Relaxed crystal structures

RhTeCl (P-3m1), relaxed in vdW-DF-cx:
{"group": "P-3m1", "cell": {"a": 3.711, "c": 11.41}, "sites": [["Rh", "2c", 0, 0, 0.2506], ["Te", "2d", "1/3", "2/3", 0.1295], ["Cl", "2d", "2/3", "1/3", 0.3724]]}

RhTeI (P-3m1), relaxed in vdW-DF-cx:
{"group": "P-3m1", "cell": {"a": 3.904, "c": 11.856}, "sites": [["Rh", "2c", 0, 0, 0.2231], ["Te", "2d", "1/3", "2/3", 0.1108], ["I", "2d", "2/3", "1/3", 0.3557]]}

RhTeBr (P-3m1), relaxed in vdW-DF-cx:
{"group": "P-3m1", "cell": {"a": 3.779, "c": 11.634}, "sites": [["Rh", "2c", 0, 0, 0.2369], ["Te", "2d", "1/3", "2/3", 0.12], ["Br", "2d", "2/3", "1/3", 0.3664]]}

RhTeI (P3m1), relaxed in vdW-DF-cx:
{"group": "P3m1", "cell": {"a": 3.887, "c": 12.097}, "sites": [["Te", "1b", "1/3", "2/3", 0.121], ["Rh", "1a", 0, 0, 0.2325], ["I", "1c", "2/3", "1/3", 0.3631], ["I", "1a", 0, 0, 0.641], ["Rh", "1b", "1/3", "2/3", 0.7709], ["Te", "1c", "2/3", "1/3", 0.8827]]}

RhTeI (P3m1), relaxed in r2SCAN+rVV10:
{"group": "P3m1", "cell": {"a": 3.883, "c": 12.633}, "sites": [["Te", "1b", "1/3", "2/3", 0.1228], ["Rh", "1a", 0, 0, 0.2304], ["I", "1c", "2/3", "1/3", 0.3581], ["I", "1a", 0, 0, 0.6366], ["Rh", "1b", "1/3", "2/3", 0.7635], ["Te", "1c", "2/3", "1/3", 0.8714]]}

IrTeI (P3m1), relaxed in vdW-DF-cx:
{"group": "P3m1", "cell": {"a": 3.927, "c": 12.152}, "sites": [["Te", "1b", "1/3", "2/3", 0.1231], ["Ir", "1a", 0, 0, 0.2332], ["I", "1c", "2/3", "1/3", 0.3604], ["I", "1a", 0, 0, 0.6371], ["Ir", "1b", "1/3", "2/3", 0.763], ["Te", "1c", "2/3", "1/3", 0.8736]]}

RhTeCl (Pmmn), relaxed in vdW-DF-cx:
{"group": "Pmmn", "origin": 1, "cell": {"a": 3.716, "b": 5.235, "c": 7.151}, "sites": [["Rh", "2b", 0, 0.5, 0.1646], ["Te", "2a", 0, 0, 0.0839], ["Cl", "2a", 0, 0, 0.6127]]}

RhTeBr (R-3m), relaxed in vdW-DF-cx:
{"group": "R-3m", "cell": {"a": 3.776, "c": 34.976}, "sites": [["Rh", "6c", 0, 0, 0.0788], ["Te", "6c", 0, 0, 0.3733], ["Br", "6c", 0, 0, 0.7887]]}

RhTeI (P-3m1), relaxed in r2SCAN+rVV10:
{"group": "P-3m1", "cell": {"a": 3.901, "c": 12.2}, "sites": [["Rh", "2c", 0, 0, 0.2222], ["Te", "2d", "1/3", "2/3", 0.1129], ["I", "2d", "2/3", "1/3", 0.3544]]}
